Relaxed structures: Pm-3m HfRu(100) on Fm-3m Cu(100)

5 cells of HfRu(100) on 8 of Cu(100), with [02-1] along [001]; the film is strained by −0.8% and −0.8% in the plane and +0.6% along its normal. The learned potential PET-MAD placed the film on the substrate, for up to three pairs of terminations. DFT then relaxed up to 6 Å on each side of the interface, with the rest of the substrate held and the rest of the film rigid, and the same atoms of each slab alone.

The interface (56 Cu, 20 Hf and 20 Ru atoms), relaxed in r2SCAN+rVV10:
96
Lattice="5.0479 5.0479 0 -5.0479 5.0479 0 0 0 38.4" pbc="T T F"
Cu 0 2.523 7.222
Cu -2.524 5.047 7.222
Cu 0 5.047 7.222
Cu 2.524 5.047 7.222
Cu -2.524 7.571 7.222
Cu 0 7.571 7.222
Cu 2.524 7.571 7.222
Cu 0 10.095 7.222
Cu 1.261 1.261 8.94
Cu -1.263 3.784 8.94
Cu 1.261 3.784 8.94
Cu 3.785 3.785 8.94
Cu -1.263 6.308 8.94
Cu 1.261 6.308 8.94
Cu 3.785 6.308 8.94
Cu 1.261 8.832 8.94
Cu 0.001 0.001 10.718
Cu -2.523 2.525 10.718
Cu 0.001 2.525 10.718
Cu 2.525 2.525 10.718
Cu -2.523 5.049 10.718
Cu 0.001 5.049 10.718
Cu 2.525 5.049 10.718
Cu 0.001 7.573 10.718
Cu -1.262 1.262 12.472
Cu 1.262 1.262 12.472
Cu -3.786 3.786 12.472
Cu -1.262 3.786 12.472
Cu 1.262 3.786 12.472
Cu 3.786 3.786 12.472
Cu -1.262 6.31 12.472
Cu 1.262 6.31 12.472
Cu 0.012 0.015 14.229
Cu -2.528 2.546 14.241
Cu -0.025 2.52 14.233
Cu -2.509 5.032 14.24
Cu -0.012 5.039 14.234
Cu 2.504 5.067 14.232
Cu -2.524 7.555 14.233
Cu 0.018 7.577 14.233
Cu 3.802 3.809 15.912
Cu -1.291 1.312 16.016
Cu 1.204 3.773 15.959
Cu -3.785 6.282 15.998
Cu -1.238 6.265 16.002
Cu 1.252 6.35 16.022
Cu -3.738 3.809 16.066
Cu -1.286 3.769 16.127
Cu 2.527 2.566 17.597
Cu 2.518 5.019 17.644
Cu 5.004 5.054 17.727
Cu -0.079 7.634 17.725
Cu 0.097 5.002 17.833
Cu 0.016 2.425 17.856
Cu -2.423 5.165 17.962
Cu 2.393 7.574 18.027
Hf -1.024 3.612 20.033
Hf 1.966 2.562 20.083
Hf -4.042 4.476 20.065
Hf 3.116 5.603 20.072
Hf -0.012 6.548 20.093
Ru 0.004 1.537 21.672
Ru 1.011 4.568 21.674
Ru -2.035 5.572 21.666
Ru 2.026 7.582 21.664
Ru -1.012 8.593 21.683
Hf 2.016 2.544 23.349
Hf -1.011 3.555 23.346
Hf -4.042 4.559 23.349
Hf 3.031 5.571 23.348
Hf -0.003 6.579 23.353
Ru -0.001 1.533 24.92
Ru 1.009 4.563 24.921
Ru -2.023 5.571 24.919
Ru 2.019 7.589 24.918
Ru -1.012 8.598 24.922
Hf 2.017 2.543 26.595
Hf -1.012 3.553 26.595
Hf -4.04 4.562 26.595
Hf 3.027 5.572 26.595
Hf -0.002 6.582 26.595
Ru -0.001 1.531 28.139
Ru 1.009 4.56 28.139
Ru -2.02 5.569 28.139
Ru 2.018 7.588 28.139
Ru -1.01 8.598 28.139
Hf 2.018 2.538 29.862
Hf -1.011 3.548 29.862
Hf -4.04 4.557 29.862
Hf 3.028 5.567 29.862
Hf -0.001 6.577 29.862
Ru -0.002 1.528 31.182
Ru 1.008 4.557 31.182
Ru -2.021 5.566 31.182
Ru 2.018 7.586 31.182
Ru -1.011 8.595 31.182

The strained slab of Pm-3m HfRu(100) alone (20 Hf and 20 Ru atoms), relaxed in r2SCAN+rVV10:
40
Lattice="5.0479 5.0479 0 -5.0479 5.0479 0 0 0 25.6" pbc="T T F"
Hf 2.007 2.562 7.305
Hf -1.022 3.571 7.305
Hf -4.051 4.581 7.305
Hf 3.016 5.59 7.305
Hf -0.013 6.6 7.305
Ru -0.013 1.551 8.801
Ru 0.997 4.58 8.801
Ru -2.032 5.589 8.801
Ru 2.006 7.609 8.801
Ru -1.023 8.618 8.801
Hf 2.006 2.561 10.526
Hf -1.023 3.57 10.526
Hf -4.051 4.58 10.526
Hf 3.016 5.59 10.526
Hf -0.013 6.599 10.526
Ru -0.013 1.551 12.075
Ru 0.996 4.58 12.075
Ru -2.033 5.589 12.075
Ru 2.006 7.609 12.075
Ru -1.023 8.618 12.075
Hf 2.005 2.561 13.764
Hf -1.024 3.571 13.764
Hf -4.052 4.58 13.764
Hf 3.015 5.59 13.764
Hf -0.014 6.6 13.764
Ru -0.012 1.549 15.308
Ru 0.997 4.578 15.308
Ru -2.032 5.587 15.308
Ru 2.007 7.606 15.308
Ru -1.022 8.616 15.308
Hf 2.006 2.556 17.031
Hf -1.023 3.566 17.031
Hf -4.051 4.575 17.031
Hf 3.016 5.585 17.031
Hf -0.013 6.595 17.031
Ru -0.013 1.546 18.351
Ru 0.996 4.575 18.351
Ru -2.033 5.585 18.351
Ru 2.006 7.604 18.351
Ru -1.023 8.613 18.351

The interface (56 Cu, 20 Hf and 20 Ru atoms), relaxed in r2SCAN+rVV10:
96
Lattice="5.0479 5.0479 0 -5.0479 5.0479 0 0 0 38.4" pbc="T T F"
Cu 0 2.523 7.334
Cu -2.524 5.047 7.334
Cu 0 5.047 7.334
Cu 2.524 5.047 7.334
Cu -2.524 7.571 7.334
Cu 0 7.571 7.334
Cu 2.524 7.571 7.334
Cu 0 10.095 7.334
Cu 1.261 1.261 9.052
Cu -1.263 3.784 9.052
Cu 1.261 3.784 9.052
Cu 3.785 3.785 9.052
Cu -1.263 6.308 9.052
Cu 1.261 6.308 9.052
Cu 3.785 6.308 9.052
Cu 1.261 8.832 9.052
Cu 0.001 0.001 10.829
Cu -2.523 2.525 10.829
Cu 0.001 2.525 10.829
Cu 2.525 2.525 10.829
Cu -2.523 5.049 10.829
Cu 0.001 5.049 10.829
Cu 2.525 5.049 10.829
Cu 0.001 7.573 10.829
Cu -1.262 1.262 12.583
Cu 1.262 1.262 12.583
Cu -3.786 3.786 12.583
Cu -1.262 3.786 12.583
Cu 1.262 3.786 12.583
Cu 3.786 3.786 12.583
Cu -1.262 6.31 12.583
Cu 1.262 6.31 12.583
Cu 0.002 2.521 14.333
Cu -0.001 7.573 14.333
Cu 2.514 2.556 14.359
Cu -2.527 5.046 14.379
Cu 2.527 5.048 14.377
Cu 5.016 5.038 14.36
Cu 0.032 5.058 14.36
Cu 2.533 7.54 14.36
Cu 1.192 1.296 16.076
Cu -1.193 3.746 16.064
Cu -1.232 6.381 16.066
Cu 1.218 8.766 16.075
Cu 1.284 3.833 16.225
Cu 3.738 3.806 16.238
Cu 1.311 6.298 16.221
Cu 3.776 6.26 16.234
Cu -2.522 5.038 17.544
Cu 0.01 2.541 17.91
Cu -2.423 2.628 17.916
Cu -0.112 5.143 17.894
Cu -2.615 7.449 17.93
Cu -0.005 7.567 17.911
Cu -4.934 4.952 17.951
Cu 2.505 5.062 18.216
Ru -0.62 1.125 19.937
Ru 0.563 4.037 19.946
Ru -2.542 5.112 19.92
Ru 1.444 7.046 19.95
Ru -1.467 8.227 19.934
Hf 1.509 2.065 21.285
Hf -1.549 3.103 21.3
Hf -0.536 6.105 21.292
Hf 0.501 9.164 21.293
Hf 2.501 5.104 21.351
Ru -0.522 1.074 23.033
Ru 0.482 4.095 23.035
Ru -2.543 5.109 23.031
Ru 1.491 7.13 23.036
Ru -1.53 8.134 23.032
Hf 1.496 2.08 24.561
Hf -1.535 3.089 24.566
Hf 2.505 5.108 24.578
Hf -0.524 6.117 24.564
Hf 0.485 9.148 24.564
Ru -0.524 1.07 26.227
Ru 0.485 4.098 26.227
Ru -2.543 5.108 26.227
Ru 1.495 7.127 26.227
Ru -1.534 8.137 26.227
Hf 1.497 2.079 27.838
Hf -1.532 3.089 27.838
Hf 2.506 5.108 27.838
Hf -0.522 6.118 27.838
Hf 0.487 9.146 27.838
Ru -0.523 1.067 29.531
Ru 0.487 4.096 29.531
Ru -2.542 5.106 29.531
Ru 1.496 7.125 29.531
Ru -1.533 8.134 29.531
Hf 1.499 2.086 31.095
Hf -1.53 3.096 31.095
Hf 2.509 5.115 31.095
Hf -0.52 6.125 31.095
Hf 0.489 9.153 31.095

The strained slab of Pm-3m HfRu(100) alone (20 Hf and 20 Ru atoms), relaxed in r2SCAN+rVV10:
40
Lattice="5.0479 5.0479 0 -5.0479 5.0479 0 0 0 25.6" pbc="T T F"
Ru -0.524 1.069 7.303
Ru 0.482 4.097 7.303
Ru -2.545 5.107 7.304
Ru 1.493 7.128 7.303
Ru -1.535 8.134 7.303
Hf 1.494 2.079 8.613
Hf -1.535 3.087 8.613
Hf 2.503 5.107 8.612
Hf -0.525 6.117 8.614
Hf 0.483 9.146 8.613
Ru -0.526 1.069 10.339
Ru 0.484 4.098 10.339
Ru -2.545 5.108 10.341
Ru 1.493 7.127 10.339
Ru -1.536 8.136 10.339
Hf 1.493 2.08 11.863
Hf -1.536 3.09 11.863
Hf 2.502 5.109 11.863
Hf -0.526 6.118 11.863
Hf 0.483 9.147 11.863
Ru -0.527 1.07 13.526
Ru 0.483 4.099 13.526
Ru -2.546 5.108 13.526
Ru 1.492 7.127 13.526
Ru -1.536 8.137 13.526
Hf 1.494 2.08 15.137
Hf -1.534 3.089 15.137
Hf 2.504 5.109 15.137
Hf -0.525 6.118 15.137
Hf 0.485 9.147 15.137
Ru -0.526 1.068 16.83
Ru 0.484 4.097 16.83
Ru -2.545 5.106 16.83
Ru 1.494 7.125 16.83
Ru -1.535 8.135 16.83
Hf 1.496 2.087 18.395
Hf -1.532 3.096 18.395
Hf 2.506 5.115 18.395
Hf -0.523 6.125 18.395
Hf 0.487 9.154 18.395
